Relaxed structures: Fd-3m Si(100) on R-3m RbLaO2(10-14)

2 cells of Si(100) on 1 of RbLaO2(10-14), with [011] along [1-210]; the film is strained by +1.4% and −3.1% in the plane and +0.8% along its normal. The learned potential PET-MAD placed the film on the substrate, for up to three pairs of terminations. DFT then relaxed up to 6 Å on each side of the interface, with the rest of the substrate held and the rest of the film rigid, and the same atoms of each slab alone.

The interface (4 H, 7 La, 14 O, 7 Rb and 34 Si atoms), relaxed in r2SCAN+rVV10:
66
Lattice="3.7224 0 0 0 7.7844 0 0 0 56" pbc="T T F"
Rb 0.004 4.903 7.016
O 1.86 7.276 7.218
La 3.721 0.943 7.334
O 1.861 2.611 7.516
O 0.003 1.218 9.658
La 1.858 2.841 9.884
Rb 1.865 6.656 9.952
O 0 4.396 10.163
O 1.861 2.97 12.376
Rb 0 0.664 12.613
La 0 4.557 12.613
O 1.861 6.144 12.851
O 0 4.75 15.063
Rb 1.861 2.445 15.301
La 1.861 6.337 15.301
O 0 0.139 15.539
O 1.861 6.53 17.751
La 0 0.332 17.989
Rb 0 4.224 17.989
O 1.861 1.919 18.227
O 0 0.539 20.42
La 1.861 2.153 20.654
Rb 1.862 6.026 20.828
O 0 3.767 21.17
O 1.86 2.266 22.916
La 0 3.458 23.622
Rb 0.011 7.591 23.67
O 1.866 5.26 24.204
Si 1.877 1.614 25.878
Si 1.868 5.411 25.89
Si 1.872 3.479 27.249
Si 1.873 7.442 27.16
Si 0.011 7.376 28.596
Si 0.011 3.534 28.665
Si 0.011 1.551 29.96
Si 0.012 5.47 29.986
Si 1.873 1.563 31.379
Si 1.873 5.455 31.379
Si 1.873 3.509 32.715
Si 1.873 7.401 32.715
Si 0.012 3.509 34.116
Si 0.012 7.401 34.116
Si 0.012 1.563 35.451
Si 0.012 5.455 35.451
Si 1.873 1.563 36.852
Si 1.873 5.455 36.852
Si 1.873 3.509 38.188
Si 1.873 7.401 38.188
Si 0.012 3.509 39.588
Si 0.012 7.401 39.588
Si 0.012 1.563 40.924
Si 0.012 5.455 40.924
Si 1.873 1.563 42.325
Si 1.873 5.455 42.325
Si 1.874 3.511 43.657
Si 1.874 7.403 43.657
Si 0.013 3.484 45.056
Si 0.013 7.377 45.056
Si 0.014 1.536 46.388
Si 0.014 5.428 46.388
Si 1.876 1.866 47.723
Si 1.876 5.758 47.723
H 1.871 3.324 47.989
H 1.871 7.216 47.989
H 1.879 1.25 49.074
H 1.879 5.142 49.074

The slab of R-3m RbLaO2(10-14) alone (7 La, 14 O and 7 Rb atoms), relaxed in r2SCAN+rVV10:
28
Lattice="3.7224 0 0 0 7.7844 0 0 0 30.24" pbc="T T F"
Rb 0.004 4.903 6.831
O 1.86 7.276 7.032
La 3.721 0.943 7.148
O 1.861 2.611 7.331
O 0.003 1.218 9.473
La 1.858 2.841 9.699
Rb 1.865 6.656 9.767
O 0 4.396 9.977
O 1.861 2.97 12.19
Rb 0 0.664 12.428
La 0 4.557 12.428
O 1.861 6.144 12.666
O 0 4.75 14.878
Rb 1.861 2.445 15.116
La 1.861 6.337 15.116
O 0 0.139 15.354
O 1.861 6.53 17.565
La 0 0.332 17.803
Rb 0 4.224 17.803
O 1.861 1.919 18.041
O 0.002 0.513 20.272
La 1.862 2.064 20.522
Rb 1.864 6.008 20.459
O 0.002 3.693 20.769
O 1.863 2.307 22.917
La 0.002 3.95 23.083
O 1.863 5.409 23.206
Rb 0.004 7.78 23.346

The strained slab of Fd-3m Si(100) alone (4 H and 34 Si atoms), relaxed in r2SCAN+rVV10:
38
Lattice="3.7224 0 0 0 7.7844 0 0 0 38.4" pbc="T T F"
Si 1.39 1.581 7.74
Si 1.389 5.473 7.743
Si 1.911 3.526 8.951
Si 1.91 7.419 8.951
Si 0.039 3.527 10.367
Si 0.039 7.419 10.367
Si 0.011 1.58 11.71
Si 0.011 5.473 11.71
Si 1.872 1.58 13.124
Si 1.872 5.472 13.124
Si 1.872 3.526 14.46
Si 1.872 7.418 14.46
Si 0.011 3.526 15.86
Si 0.011 7.418 15.86
Si 0.011 1.58 17.196
Si 0.011 5.472 17.196
Si 1.872 1.58 18.597
Si 1.872 5.472 18.597
Si 1.872 3.526 19.933
Si 1.872 7.418 19.933
Si 0.011 3.526 21.333
Si 0.011 7.418 21.333
Si 0.011 1.58 22.669
Si 0.011 5.472 22.669
Si 1.872 1.58 24.07
Si 1.872 5.472 24.07
Si 1.873 3.527 25.401
Si 1.873 7.42 25.401
Si 0.012 3.501 26.801
Si 0.012 7.393 26.801
Si 0.013 1.553 28.133
Si 0.013 5.445 28.133
Si 1.875 1.883 29.468
Si 1.875 5.775 29.468
H 1.87 3.34 29.733
H 1.87 7.232 29.733
H 1.878 1.267 30.819
H 1.878 5.159 30.819
